Relaxed structures: amorphous Si67Zr24B9 oxynitride with 16% N

A learned potential made each cell by melting and quenching, and DFT then relaxed it at 0 K.

A cell of the glass, with its volume free (B3N11O56Si25Zr9), relaxed in r2SCAN+rVV10:
104
Lattice="11.1935 0 0 0 11.1935 0 0 0 11.1935" pbc="T T T"
Zr 9.768 9.767 0.05
O 6.16 8.718 0.197
Si 4.644 8.169 0.339
Si 6.323 3.588 0.433
O 2.538 5.054 0.419
N 6.802 1.941 0.479
O 4.741 6.566 0.541
O 2.126 11.082 0.463
O 10.986 0.347 0.656
O 4.773 3.904 0.813
O 7.976 6.464 0.972
Si 3.961 5.275 1.134
O 11.044 6.117 1.168
O 4.979 0.591 1.333
B 6.142 1.209 1.61
O 3.927 8.846 1.616
O 9.762 2.562 1.704
O 7 4.14 1.887
O 9.015 9.654 1.878
Zr 3.454 10.718 1.915
Si 10.729 1.309 2.017
Si 7.555 5.664 2.253
O 0.99 1.883 2.407
O 3.724 5.603 2.689
N 6.755 1.297 2.915
Zr 8.265 2.741 2.988
Zr 10.697 5.779 3.04
O 9.876 0.469 3.122
O 6.476 6.439 3.149
O 8.796 5.059 3.156
Si 9.228 10.162 3.451
O 0.675 4.314 3.552
O 2.452 10.997 3.622
Si 1.265 2.678 3.839
O 1.069 7.034 3.808
O 2.792 3.244 3.892
O 4.905 10.769 3.863
O 10.476 9.251 4.059
Si 6.415 0.257 4.226
Zr 2.56 5.209 4.167
N 7.824 10.312 4.442
Si 6.045 6.248 4.695
O 8.751 2.613 4.819
Si 0.059 7.991 4.753
Si 3.53 10.926 4.833
O 5.365 4.756 4.902
O 10.092 6.843 4.888
N 0.419 2.097 5.067
O 4.816 7.26 5.054
O 7.364 6.346 5.594
N 3.316 9.493 5.76
N 6.281 0.534 5.912
O 3.529 0.948 5.878
O 3.057 4.97 6.096
O 0.834 8.345 6.112
Si 7.206 10.322 6.141
Si 4.645 8.461 6.169
Si 4.565 4.479 6.309
O 6.17 9.045 6.288
Si 9.314 2.815 6.352
O 9.925 4.335 6.421
O 0.949 10.891 6.375
Si 0.492 1.274 6.466
Zr 9.008 6.114 6.648
Si 1.796 9.558 6.653
O 5.014 3.105 6.989
N 10.051 1.404 7.095
O 7.958 2.877 7.247
O 5.342 5.439 7.426
Zr 4.725 1.051 7.507
N 8.201 10.406 7.524
O 1.364 1.996 7.612
N 4.132 7.858 7.674
O 9.34 7.877 7.652
Si 9.249 0.437 8.22
O 7.938 5.435 8.187
Zr 6.661 3.808 8.304
O 2.094 9.441 8.254
O 4.558 10.439 8.4
Si 4.757 6.549 8.511
Si 8.903 9.166 8.475
Si 3.643 9.154 8.714
O 3.507 1.809 8.992
O 6.21 1.775 8.978
Si 1.987 2.264 9.048
O 10.092 10.323 9.009
O 3.622 5.693 9.287
O 1.76 3.832 9.408
O 6.014 7.009 9.364
O 8.637 1.144 9.593
Si 2.262 5.219 10.019
O 9.769 6.253 10.023
O 1.152 6.385 9.951
N 8.203 8.806 10.035
Zr 7.765 6.296 10.12
Si 7.084 1.131 10.173
O 1.058 1.452 10.156
O 3.748 8.598 10.235
N 6.909 4.361 10.296
O 6.77 10.77 10.481
B 6.989 9.427 10.585
Si 11.041 6.729 10.844
O 11.021 8.366 11.091
B 1.11 0.583 11.164

A cell of the glass, with its volume free (B4N10O55Si24Zr8), relaxed in r2SCAN+rVV10:
101
Lattice="11.1519 0 0 0 11.1519 0 0 0 11.1519" pbc="T T T"
O 2.653 4.563 0.251
B 3.473 0.11 0.424
O 4.81 9.02 0.357
O 2.388 10.463 0.398
Si 10.354 4.354 0.476
N 7.866 8.629 0.509
O 11.028 5.866 0.698
O 10.369 9.308 0.668
O 10.784 0.837 0.8
Si 0.804 1.952 0.845
O 1.467 8.029 0.757
O 6.28 3.121 1.325
O 0.216 3.387 1.268
O 8.974 4.264 1.314
Zr 2.106 6.162 1.253
N 4.192 6.412 1.411
O 4.051 0.626 1.537
B 7.072 8.358 1.547
Si 2.032 9.333 1.507
Zr 4.376 4.151 1.658
Si 4.616 8.006 1.658
O 1.773 1.596 2.077
O 3.35 8.846 2.359
O 0.995 10.144 2.45
N 6.158 8.049 2.498
Zr 7.562 3.912 2.618
Si 3.196 1.303 2.798
O 2.679 4.954 2.889
O 3.978 2.67 3.029
O 5.739 4.836 3.2
O 8.053 5.998 3.449
O 1.36 6.956 3.462
O 10.235 7.621 3.615
O 7.834 2.267 3.679
B 0.408 7.896 3.9
Si 1.221 10.575 3.991
N 2.85 0.16 4.089
O 10.542 5.091 4.101
Si 2.489 5.905 4.184
Si 9.457 6.31 4.191
Zr 5.943 6.479 4.208
N 3.852 6.77 4.746
N 0.763 9.062 4.658
O 0.234 0.347 4.866
O 0.273 2.808 4.948
O 5.335 10.068 5.04
Si 8.014 2.399 5.277
Si 0.273 4.366 5.27
O 1.752 4.987 5.302
O 8.434 3.972 5.431
Si 3.849 10.75 5.39
O 9.227 1.491 5.842
Si 10.86 1.544 5.802
O 9.149 6.449 5.797
O 6.356 5.791 6.031
O 6.618 2.205 6.066
Si 3.338 7.675 6.088
N 3.03 9.418 6.11
B 6.172 9.905 6.126
Si 1.342 8.943 6.222
O 4.281 0.855 6.381
O 1.723 7.361 6.407
Si 9.056 4.99 6.555
O 6.511 8.643 6.566
O 10.644 4.531 6.74
O 6.575 10.93 6.922
Si 5.761 1.205 7.014
O 0.23 1.666 7.328
O 0.431 9.532 7.397
O 4.053 7.24 7.455
Si 6.482 5.493 7.635
N 8.121 4.884 7.93
Si 6.502 8.447 8.219
O 5.263 4.65 8.265
O 5.766 1.687 8.542
O 2.083 4.063 8.46
O 6.548 6.881 8.477
Zr 0.565 2.924 8.865
Si 3.683 7.966 8.882
N 5.042 9.065 8.937
O 2.327 8.849 9.021
O 7.751 9.144 9
Si 0.733 9.191 8.969
O 10.946 7.949 9.446
Zr 3.627 4.715 9.468
Si 8.629 4.634 9.568
O 0.34 10.53 9.786
N 10.188 3.947 9.94
O 3.502 6.694 9.855
O 7.523 3.523 10.069
O 8.685 6.077 10.343
Si 5.087 10.047 10.303
O 4.158 0.241 10.376
Zr 6.155 2.225 10.442
O 8.987 10.972 10.432
O 1.365 2.055 10.47
Si 7.837 9.851 10.469
O 6.512 10.833 10.59
O 4.59 3.36 10.706
Si 10.475 10.701 11.05
Zr 9.977 7.468 11.082

A cell of the glass, with its volume free (B3N11O54Si24Zr9), relaxed in r2SCAN+rVV10:
101
Lattice="10.9604 0 0 0 10.9604 0 0 0 10.9604" pbc="T T T"
N 4.54 1.187 0.143
O 4.837 9.269 0.132
O 9.048 10.555 0.197
O 3.622 3.811 0.451
N 7.402 7.838 0.528
Si 5.718 7.953 0.543
O 0.758 10.551 0.706
O 0.832 4.834 0.938
Si 1.363 1.08 0.985
O 7.15 1.245 1.166
O 7.664 4.876 1.27
Si 8.356 0.205 1.541
Si 5.564 1.45 1.539
O 0.179 2.033 1.541
Si 3.96 4.015 2.042
O 2.49 0.887 2.12
N 5.478 3.13 2.164
Si 0.458 5.775 2.21
O 9.879 6.264 2.151
O 5.52 8.193 2.229
O 7.553 9.977 2.349
O 4.019 5.559 2.425
Zr 8.031 6.852 2.417
O 1.468 7.019 2.413
Si 6.836 4.15 2.504
N 5.073 0.155 2.649
O 9.394 0.885 2.597
O 3.062 9.33 2.569
B 10.488 1.717 2.751
Si 6.042 9.705 2.889
O 2.828 3.291 2.982
Zr 3.305 7.384 2.961
Si 3.376 10.828 3.004
O 8.047 3.315 3.222
O 6.665 5.571 3.276
O 0.726 4.844 3.521
Si 1.441 3.427 3.795
N 0.184 2.236 3.924
O 8.453 7.7 4.135
O 6.091 9.218 4.418
O 2.944 0.09 4.577
Si 8.209 3.466 4.82
O 3.589 7.653 4.875
O 8.815 10.614 5.063
B 8.06 0.746 5.317
O 8.736 1.986 5.322
O 6.743 3.841 5.333
O 1.732 3.475 5.441
O 9.438 4.3 5.457
O 6.772 0.742 5.69
Zr 8.546 8.802 5.716
O 6.011 6.485 5.918
Zr 5.173 8.294 5.879
Zr 10.746 2.854 5.953
O 4.322 4.385 6.084
Si 5.836 4.918 6.12
Si 2.953 10.79 6.168
O 4.298 10.033 6.612
O 10.275 8.674 6.701
O 1.597 10.103 6.831
O 2.81 1.277 6.949
O 6.938 9.077 6.913
O 10.543 1.229 7.159
Zr 3.026 3.338 7.156
Zr 6.469 0.081 7.613
O 6.481 4.687 7.629
Si 0.545 9.09 7.612
O 1.143 3.162 7.985
O 6.238 2.06 8.085
O 8.673 2.961 8.055
O 1.357 7.784 8.132
Si 9.433 1.534 8.372
Si 7.089 3.347 8.411
N 8.432 0.199 8.565
Zr 1.36 1 8.64
O 4.427 5.596 8.781
O 3.718 2.841 8.95
O 7.006 6.899 8.877
O 5.241 10.575 9.017
N 0.088 10.076 9.052
O 0.646 5.524 9.319
Si 6.028 5.648 9.311
O 8.952 8.566 9.356
O 10.545 1.719 9.551
Si 1.325 6.95 9.551
Si 9.308 10.122 9.595
N 2.62 10.372 9.769
N 6.922 4.228 9.868
B 4.033 6.309 9.94
Si 8.088 7.387 10.017
O 2.81 6.771 10.157
Zr 0.408 3.754 10.306
O 8.974 6.048 10.291
Si 4.256 10.562 10.275
Si 1.208 9.65 10.393
Si 3.544 2.461 10.512
N 1.878 1.996 10.572
O 0.812 8.087 10.636
N 5.194 6.523 10.728
O 9.458 3.564 10.773
Si 8.304 4.636 10.766

A cell of the glass, with its volume free (B3N9O53Si23Zr8), relaxed in r2SCAN+rVV10:
96
Lattice="10.6114 0 0 0 10.6114 0 0 0 10.6114" pbc="T T T"
O 2.06 2.849 0.006
Si 2.982 1.528 0.146
Zr 8.072 8.825 0.117
O 4.957 6.47 0.2
O 8.158 0.865 0.321
O 6.823 4.94 0.302
O 2.366 8.576 0.34
O 6.054 9.999 0.322
B 6.309 6.179 0.547
B 1.011 5.613 0.659
O 2.324 5.654 0.685
Si 9.379 1.748 0.948
Zr 8.737 5.341 0.945
O 6.135 2.136 1.003
O 7.196 7.097 1.023
O 0.093 6.343 1.378
O 3.324 1.125 1.672
Zr 3.192 7.36 1.656
O 10.381 0.801 1.774
N 8.649 3.043 1.903
O 8.221 9.503 1.989
Si 7.029 2.453 2.342
O 4.688 8.173 2.534
O 0.066 8.863 2.681
O 8.693 5.687 2.827
O 1.858 2.731 3.033
Si 0.052 10.413 3.069
O 7.133 1.069 3.167
Si 2.668 1.326 3.152
O 2.089 7.058 3.241
O 6.369 3.574 3.342
Zr 0.155 6.986 3.353
Si 7.889 10.225 3.413
O 1.555 0.217 3.558
O 5.861 6.159 3.889
Zr 9.215 4.025 3.951
N 0.395 4.807 3.987
N 9.385 0.048 4.217
Si 1.704 3.814 4.215
O 3.799 1.428 4.318
O 3.134 4.617 4.265
O 6.957 9.286 4.287
Zr 5.349 8.149 4.447
Si 6.21 4.749 4.463
O 9.528 7.002 5.009
O 4.083 9.554 4.958
O 9.496 2.52 5.217
O 7.605 4.559 5.372
Si 3.988 0.386 5.588
O 1.594 2.964 5.639
Si 3.687 5.324 5.594
Si 9.423 0.985 5.689
O 3.594 6.913 5.71
O 5.172 4.602 5.788
O 1.234 8.649 5.866
O 2.612 0.403 6.457
O 5.31 0.778 6.484
Si 9.243 7.453 6.468
O 5.884 7.993 6.485
O 2.602 4.966 6.829
O 8.935 8.959 6.779
Si 1.388 10.011 6.821
N 10.556 0.343 6.897
N 8.109 0.834 6.91
Si 2.071 3.403 7.099
Zr 2.045 7.299 7.142
Si 6.537 1.263 7.438
Zr 7.124 4.55 7.385
N 8.003 6.695 7.432
O 10.45 6.702 7.545
O 3.378 2.629 7.613
Si 9.176 10.277 7.72
Si 6.51 7.515 7.825
N 6.075 2.904 7.919
O 0.936 3.429 8.245
N 1.836 9.07 8.202
O 5.775 5.999 8.305
O 8.808 4.575 8.565
Si 9.212 6.155 8.558
Si 4.545 2.914 8.7
O 3.273 6.803 8.732
O 6.516 0.714 8.977
N 6.539 8.449 9.215
O 9.157 9.765 9.238
Si 4.425 5.908 9.337
O 4.199 4.332 9.379
O 4.267 9.466 9.377
Si 2.641 9.455 9.634
Si 0.721 3.266 9.84
B 5.539 9.289 9.759
O 4.359 1.811 9.9
O 2.187 0.372 9.989
O 9.105 6.875 9.984
O 10.116 2.296 10.221
O 0.229 4.716 10.457
Si 6.558 0.934 10.586

A cell of the glass, with its volume free (B3N11O54Si24Zr9), relaxed in r2SCAN+rVV10:
101
Lattice="11.2665 0 0 0 11.2665 0 0 0 11.2665" pbc="T T T"
O 5.167 0.203 0.118
O 9.248 7.162 0.151
Si 3.563 0.122 0.335
O 9.608 3.136 0.272
O 0.7 4.289 0.338
Si 11.183 2.877 0.497
O 1.598 6.8 0.645
Zr 6.069 4.983 0.666
O 6.239 2.794 1.329
O 4.302 5.508 1.477
O 7.615 5.806 1.65
Si 8.866 6.826 1.701
N 3.216 0.026 1.981
O 0.138 2.291 1.988
Zr 2.898 6.607 2.29
O 8.31 8.215 2.419
O 10.219 6.279 2.452
O 2.429 8.606 2.522
O 1.265 5.572 2.843
Si 6.314 2.564 2.922
Si 2.303 10.148 2.939
O 0.829 10.833 3.125
B 0.112 6.184 3.221
O 8.407 10.812 3.295
Si 3.703 0.794 3.418
O 7.758 2.085 3.461
O 5.868 4.037 3.503
N 5.092 1.652 3.643
Si 8.514 9.231 3.642
Zr 0.527 1.454 3.696
O 2.619 2.064 3.844
O 3.799 5.933 4.083
Si 8.425 0.862 4.268
Zr 4.146 3.521 4.345
O 9.966 9 4.312
N 3.211 10.662 4.345
O 0.186 6.792 4.475
N 9.951 1.3 4.807
O 7.347 9.034 4.866
O 8.911 6.775 5.101
O 0.411 3.199 5.214
Si 10.275 7.644 5.162
O 7.399 0.406 5.564
Si 3.887 5.946 5.694
O 2.992 4.535 5.94
Si 2.735 10.891 5.944
O 1.186 0.159 6.047
Si 10.376 2.462 5.971
O 5.035 2.97 6.142
N 5.53 5.574 6.103
Si 7.323 10.089 6.156
O 9.163 3.5 6.307
Zr 7.324 6.69 6.266
O 3.32 7.227 6.424
O 3.636 0.835 6.504
O 10.663 8.129 6.663
O 2.843 9.644 6.931
Zr 5.501 1.031 6.956
O 8.675 9.842 6.972
Zr 1.393 3.788 7.097
Si 5.504 4.211 7.129
N 5.897 10.164 7.076
N 11.193 2.067 7.409
Si 0.527 0.505 7.558
O 6.899 3.519 7.623
O 8.301 5.647 7.576
O 6.778 8.017 7.571
Si 8.454 4.051 7.659
O 0.974 5.614 7.67
Si 3.117 8.258 7.663
Si 9.977 9.209 7.685
B 5.757 8.911 7.771
O 10.899 10.485 7.964
O 4.487 4.635 8.307
B 0.978 6.641 8.594
N 4.614 8.391 8.587
O 1.671 0.495 8.719
O 5.305 1.532 8.747
N 1.861 7.786 8.668
N 2.367 3.084 8.831
O 9.218 3.508 8.957
O 9.588 8.373 9.014
Si 3.547 4.101 9.541
Si 1.869 1.731 9.75
N 0.138 6.46 9.817
O 2.651 5.346 10.122
Si 4.825 7.529 10.052
O 7.839 1.555 10.273
Si 10.297 7.727 10.337
Si 8.524 3.024 10.353
O 5.92 6.468 10.401
O 7.221 3.963 10.549
O 0.483 1.908 10.598
Zr 5.899 1.905 10.642
O 4.621 3.639 10.657
Zr 1.835 8.54 10.684
O 3.023 1.489 10.872
Si 1.205 5.608 10.878
O 2.71 10.248 10.859
O 11.186 8.918 10.997
O 3.828 7.89 11.202

A cell of the glass, with its volume free (B4N10O53Si23Zr8), relaxed in r2SCAN+rVV10:
98
Lattice="11.0466 0 0 0 11.0466 0 0 0 11.0466" pbc="T T T"
Zr 0.51 1.033 0.231
Si 0.427 8.004 0.217
O 8.469 5.118 0.435
O 2.906 1.785 0.644
O 2.064 7.998 0.57
O 9.646 0.696 0.704
O 7.63 2.675 0.652
Si 8.084 1.106 0.756
O 1.609 5.015 0.771
O 4.654 3.632 0.989
O 4.047 10.534 1.174
O 0.498 2.692 1.304
Si 5.363 5.05 1.293
O 7.386 9.303 1.324
O 10.405 7.945 1.387
Si 7.979 4.011 1.501
Si 3.705 2.618 1.83
N 4.299 6.292 1.766
Si 1.203 3.979 1.969
O 6.643 4.681 2.196
O 7.73 0.907 2.463
O 4.386 1.466 2.728
N 8.954 3.399 2.74
B 3.392 6.62 2.674
N 2.634 3.53 2.791
Si 4.004 10.903 2.8
O 0.304 4.72 3.062
O 9.126 6.013 3.128
Zr 7.182 9.821 3.112
Zr 9.868 7.906 3.325
Si 9.814 4.649 3.543
O 0.559 8.906 3.467
Si 8.251 2.092 3.568
O 2.597 6.989 3.557
N 5.27 10.156 3.635
O 7.469 7.92 3.84
N 2.751 10.469 3.874
B 3.24 4.014 4.018
O 9.119 9.87 3.975
O 4.621 3.813 4.06
O 6.948 2.601 4.402
O 9.291 1.358 4.554
Si 1.357 9.755 4.551
Si 5.923 3.717 5.023
O 2.642 4.722 5.003
O 9.769 4.197 5.079
O 10.459 7.157 5.138
Si 9.652 10.918 5.117
O 6.471 5.201 5.301
O 4.619 7.615 5.326
Zr 4.21 9.702 5.335
O 0.202 10.729 5.304
Zr 6.683 7.213 5.467
Zr 2.902 6.586 5.654
N 2.067 8.792 5.867
O 6.316 9.443 6.154
O 4.17 0.497 6.283
O 5.412 2.915 6.399
O 8.694 10.699 6.417
Si 9.836 7.131 6.621
O 8.251 7.437 6.625
Si 9.681 4.173 6.653
Si 5.341 1.387 6.796
O 8.191 3.633 7.104
Si 7.322 10.243 7.193
O 10.757 3.143 7.301
O 10.01 5.641 7.267
Si 1.269 8.402 7.345
O 3.939 5.963 7.369
O 10.708 8.267 7.433
O 1.803 6.804 7.506
N 6.443 0.624 7.78
B 2.95 6.2 8.235
O 7.627 9.447 8.523
O 1.886 9.228 8.59
Si 7.831 3.663 8.697
Si 10.772 3.089 8.924
O 7.48 5.199 9.025
O 6.58 2.752 9.193
O 9.227 3.242 9.431
O 0.7 4.258 9.447
Si 6.277 1.164 9.472
O 0.26 1.691 9.482
N 2.83 6.019 9.64
B 1.446 9.818 9.76
O 4.685 0.915 9.886
O 5.053 8.613 10.205
Si 1.31 5.478 10.283
O 0.245 6.703 10.288
O 7.93 7.445 10.366
Zr 6.971 9.178 10.386
O 0.251 9.389 10.372
N 2.101 10.855 10.413
Si 7.506 5.938 10.455
N 7.189 0.336 10.603
Zr 3.799 7.323 10.936
Si 3.539 0.418 10.951
O 5.907 5.798 10.977
